Relaxed structures: P6/mmm YSi2(10-11) on P42/mnm TaO2(100)

4 cells of YSi2(10-11) on 6 of TaO2(100), with [11-2-3] along [001]; the film is strained by +0.4% and −2.4% in the plane and +1.5% along its normal. The learned potential PET-MAD placed the film on the substrate, for up to three pairs of terminations. DFT then relaxed up to 6 Å on each side of the interface, with the rest of the substrate held and the rest of the film rigid, and the same atoms of each slab alone.

The interface (60 O, 40 Si, 30 Ta and 20 Y atoms), relaxed in r2SCAN+rVV10:
150
Lattice="5.7068 0 0 0 14.844 0 0 0 38.4" pbc="T T F"
O 1.43 0.385 6.68
O 4.284 0.385 6.68
O 1.43 5.333 6.68
O 4.284 5.333 6.68
O 1.43 10.281 6.68
O 4.284 10.281 6.68
Ta 0.005 4.895 7.916
Ta 2.858 4.895 7.916
Ta 0.005 9.843 7.916
Ta 2.858 9.843 7.916
Ta 0.005 14.791 7.916
Ta 2.858 14.791 7.916
O 1.429 3.616 8.609
O 4.283 3.616 8.609
O 1.429 8.564 8.609
O 4.283 8.564 8.609
O 1.429 13.512 8.609
O 4.283 13.512 8.609
O 2.849 1.283 9.267
O 5.702 1.283 9.267
O 2.849 6.231 9.267
O 5.702 6.231 9.267
O 2.849 11.179 9.267
O 5.702 11.179 9.267
Ta 1.426 2.454 10.293
Ta 4.279 2.454 10.293
Ta 1.426 7.402 10.293
Ta 4.279 7.402 10.293
Ta 1.426 12.35 10.293
Ta 4.279 12.35 10.293
O 2.849 3.616 11.262
O 5.703 3.616 11.262
O 2.849 8.564 11.262
O 5.703 8.564 11.262
O 2.849 13.512 11.262
O 5.703 13.512 11.262
O 1.424 1.103 11.713
O 4.277 1.103 11.713
O 1.424 6.051 11.713
O 4.277 6.051 11.713
O 1.424 10.999 11.713
O 4.277 10.999 11.713
Ta 0 0 12.758
Ta 2.853 0 12.758
Ta 0 4.948 12.758
Ta 2.853 4.948 12.758
Ta 0 9.896 12.758
Ta 2.853 9.896 12.758
O 4.296 3.755 13.632
O 1.414 3.832 13.749
O 1.43 8.774 13.749
O 1.39 13.687 13.67
O 4.257 8.833 13.831
O 4.316 13.752 13.773
O 5.622 6.363 14.058
O 2.901 11.316 14.074
O 5.672 11.326 14.135
O 2.79 1.313 14.192
O 0.041 1.39 14.194
O 2.892 6.312 14.219
Ta 1.534 2.496 15.247
Ta 4.158 2.523 15.159
Ta 4.201 12.344 15.227
Ta 1.528 12.358 15.177
Ta 1.269 7.398 15.291
Ta 4.352 7.411 15.349
O 5.654 3.723 15.92
O 2.817 13.665 16.073
O 2.722 8.51 16.245
O 0.044 13.472 16.154
O 2.901 3.625 16.287
O 0.009 8.586 16.3
O 1.327 10.975 16.496
O 4.447 1.192 16.615
O 1.601 5.962 16.624
O 4.327 10.989 16.67
O 1.438 1.191 16.784
O 4.013 6.239 17.022
Ta 5.62 5.153 17.189
Ta 3.028 0.07 17.574
Ta 2.909 9.882 17.613
Ta 0.002 14.781 17.584
Ta 2.73 4.912 18.039
Ta 0.212 10.33 18.053
O 4.117 13.374 18.139
O 1.202 3.791 18.199
O 4.461 4.095 18.444
O 4.405 9.037 18.531
O 2.141 11.203 18.79
O 1.584 14.365 18.753
Si 5.051 12.484 19.21
Si 1.039 6.496 19.489
Si 1.493 8.722 19.846
Si 4.418 1.003 19.895
Y 0.141 3.7 20.225
Y 4.264 7.74 20.398
Si 2.795 5.145 20.603
Y 1.607 0.19 20.827
Y 2.949 11.21 20.847
Si 3.012 2.745 21.047
Si 0.162 10.357 21.058
Si 4.648 13.797 21.114
Si 0.831 6.094 21.939
Si 4.489 9.551 22.802
Si 3.044 13.405 22.824
Si 1.53 2.374 22.858
Y 4.471 1.261 23.323
Y 1.651 8.632 23.322
Y 3.038 4.902 23.424
Y 0.237 12.35 23.352
Si 0.151 4.209 23.492
Si 4.66 7.329 23.564
Si 1.688 0.223 23.775
Si 3.153 11.257 23.773
Si 4.497 3.362 25.485
Si 3.07 7.074 25.485
Si 1.644 10.784 25.485
Si 0.217 14.495 25.485
Y 1.631 2.294 25.943
Y 0.204 6.005 25.943
Y 4.484 9.716 25.943
Y 3.057 13.427 25.943
Si 4.472 1.226 26.403
Si 3.045 4.937 26.403
Si 1.618 8.648 26.403
Si 0.191 12.359 26.403
Si 2.955 0.688 28.129
Si 1.529 4.399 28.129
Si 0.102 8.111 28.129
Si 4.382 11.821 28.129
Y 4.362 3.325 28.596
Y 2.935 7.036 28.596
Y 1.509 10.747 28.596
Y 0.082 14.458 28.596
Si 1.435 2.24 29.003
Si 0.008 5.951 29.003
Si 4.288 9.662 29.003
Si 2.861 13.373 29.003
Si 0.197 1.796 30.994
Si 4.478 5.507 30.994
Si 3.051 9.218 30.994
Si 1.624 12.929 30.994
Y 3.017 0.722 31.057
Y 1.59 4.433 31.057
Y 0.164 8.144 31.057
Y 4.444 11.855 31.057
Si 4.281 3.309 31.808
Si 2.854 7.02 31.808
Si 1.428 10.731 31.808
Si 0.001 14.442 31.808

The slab of P42/mnm TaO2(100) alone (60 O and 30 Ta atoms), relaxed in r2SCAN+rVV10:
90
Lattice="5.7068 0 0 0 14.844 0 0 0 25.6" pbc="T T F"
O 1.43 0.385 6.658
O 4.284 0.385 6.658
O 1.43 5.333 6.658
O 4.284 5.333 6.658
O 1.43 10.281 6.658
O 4.284 10.281 6.658
Ta 0.005 4.895 7.894
Ta 2.858 4.895 7.894
Ta 0.005 9.843 7.894
Ta 2.858 9.843 7.894
Ta 0.005 14.791 7.894
Ta 2.858 14.791 7.894
O 1.429 3.616 8.587
O 4.283 3.616 8.587
O 1.429 8.564 8.587
O 4.283 8.564 8.587
O 1.429 13.512 8.587
O 4.283 13.512 8.587
O 2.849 1.283 9.245
O 5.702 1.283 9.245
O 2.849 6.231 9.245
O 5.702 6.231 9.245
O 2.849 11.179 9.245
O 5.702 11.179 9.245
Ta 1.426 2.454 10.271
Ta 4.279 2.454 10.271
Ta 1.426 7.402 10.271
Ta 4.279 7.402 10.271
Ta 1.426 12.35 10.271
Ta 4.279 12.35 10.271
O 2.849 3.616 11.24
O 5.703 3.616 11.24
O 2.849 8.564 11.24
O 5.703 8.564 11.24
O 2.849 13.512 11.24
O 5.703 13.512 11.24
O 1.424 1.103 11.691
O 4.277 1.103 11.691
O 1.424 6.051 11.691
O 4.277 6.051 11.691
O 1.424 10.999 11.691
O 4.277 10.999 11.691
Ta 0 0 12.736
Ta 2.853 0 12.736
Ta 0 4.948 12.736
Ta 2.853 4.948 12.736
Ta 0 9.896 12.736
Ta 2.853 9.896 12.736
O 1.438 3.837 13.774
O 4.26 3.852 13.8
O 1.41 8.798 13.794
O 4.291 8.788 13.782
O 1.411 13.73 13.769
O 4.292 13.732 13.773
O 2.854 1.336 14.109
O 0.002 6.299 14.09
O 2.853 11.24 14.095
O 5.698 1.379 14.263
O 2.848 6.322 14.268
O 5.704 11.271 14.264
Ta 1.559 2.488 15.216
Ta 4.154 2.478 15.229
Ta 1.301 7.427 15.222
Ta 4.409 7.43 15.218
Ta 1.552 12.384 15.213
Ta 4.155 12.382 15.216
O 0.004 3.784 16.139
O 2.855 8.733 16.146
O 0.002 13.57 16.213
O 2.858 13.731 16.21
O 2.849 3.701 16.366
O 5.705 8.634 16.359
O 1.198 1.377 16.878
O 4.088 6.349 16.914
O 1.611 6.362 16.94
O 1.232 11.284 16.899
O 4.468 11.293 16.918
O 4.481 1.414 16.957
Ta 2.845 0.354 17.346
Ta 5.706 5.223 17.298
Ta 2.852 10.178 17.297
Ta 0.001 14.802 17.625
Ta 2.854 4.995 17.731
Ta 0.001 9.929 17.724
O 1.304 4.619 18.707
O 4.402 4.644 18.717
O 1.547 9.596 18.717
O 4.159 9.573 18.707
O 1.517 14.524 18.691
O 4.179 14.46 18.652

The strained slab of P6/mmm YSi2(10-11) alone (40 Si and 20 Y atoms), relaxed in r2SCAN+rVV10:
60
Lattice="5.7068 0 0 0 14.844 0 0 0 25.6" pbc="T T F"
Si 4.577 0.957 6.906
Si 3.15 4.668 6.905
Si 1.724 8.379 6.905
Si 0.297 12.09 6.905
Y 0.142 3.548 7.647
Y 4.422 7.259 7.647
Y 2.995 10.97 7.647
Y 1.568 14.681 7.647
Si 2.931 2.461 7.661
Si 1.505 6.172 7.661
Si 0.078 9.883 7.661
Si 4.358 13.594 7.661
Si 1.695 2.02 9.687
Si 0.269 5.731 9.687
Si 4.549 9.442 9.686
Si 3.122 13.153 9.687
Y 4.458 0.931 10.142
Y 3.031 4.642 10.142
Y 1.605 8.353 10.142
Y 0.178 12.064 10.142
Si 0.147 3.565 10.565
Si 4.427 7.276 10.565
Si 3.001 10.987 10.565
Si 1.574 14.698 10.565
Si 4.37 3.056 12.337
Si 2.943 6.768 12.337
Si 1.516 10.479 12.337
Si 0.089 14.189 12.337
Y 1.503 1.988 12.795
Y 0.077 5.699 12.795
Y 4.357 9.41 12.795
Y 2.93 13.121 12.795
Si 4.344 0.92 13.255
Si 2.917 4.631 13.255
Si 1.491 8.342 13.255
Si 0.064 12.053 13.255
Si 2.828 0.382 14.981
Si 1.401 4.093 14.981
Si 5.681 7.804 14.981
Si 4.255 11.515 14.981
Y 4.235 3.019 15.448
Y 2.808 6.73 15.448
Y 1.381 10.441 15.448
Y 5.661 14.152 15.448
Si 1.307 1.934 15.855
Si 5.587 5.645 15.855
Si 4.16 9.356 15.855
Si 2.734 13.067 15.855
Si 0.07 1.49 17.846
Si 4.35 5.201 17.846
Si 2.923 8.912 17.846
Si 1.497 12.623 17.846
Y 2.89 0.416 17.909
Y 1.463 4.127 17.909
Y 0.036 7.838 17.909
Y 4.316 11.549 17.909
Si 4.154 3.003 18.66
Si 2.727 6.714 18.66
Si 1.3 10.425 18.66
Si 5.58 14.136 18.66
